Relaxed crystal structures

CdBiAs (I212121), relaxed in r2SCAN+rVV10:
{"group": "I2_12_12_1", "cell": {"a": 9.125, "b": 7.548, "c": 4.959}, "sites": [["As", "4a", 0.0731, 0, 0.25], ["Bi", "4b", 0.25, 0.757, 0], ["Cd", "4c", 0, 0.25, 0.8888]]}

LiBeBi (P63mc), relaxed in r2SCAN+rVV10:
{"group": "P6_3mc", "cell": {"a": 4.268, "c": 6.961}, "sites": [["Li", "2a", 0, 0, 0.27], ["Be", "2b", "1/3", "2/3", 0.4135], ["Bi", "2b", "1/3", "2/3", 0.0319]]}

MgZnBi (P-3m1), relaxed in r2SCAN+rVV10:
{"group": "P-3m1", "cell": {"a": 4.691, "c": 8.617}, "sites": [["Zn", "2c", 0, 0, 0.1371], ["Bi", "2d", "1/3", "2/3", 0.2587], ["Mg", "2d", "1/3", "2/3", 0.6072]]}

MgGaBi (P3m1), relaxed in r2SCAN+rVV10:
{"group": "P3m1", "cell": {"a": 4.198, "c": 4.931}, "sites": [["Mg", "1a", 0, 0, 0], ["Ga", "1b", "1/3", "2/3", 0.309], ["Bi", "1c", "2/3", "1/3", 0.604]]}
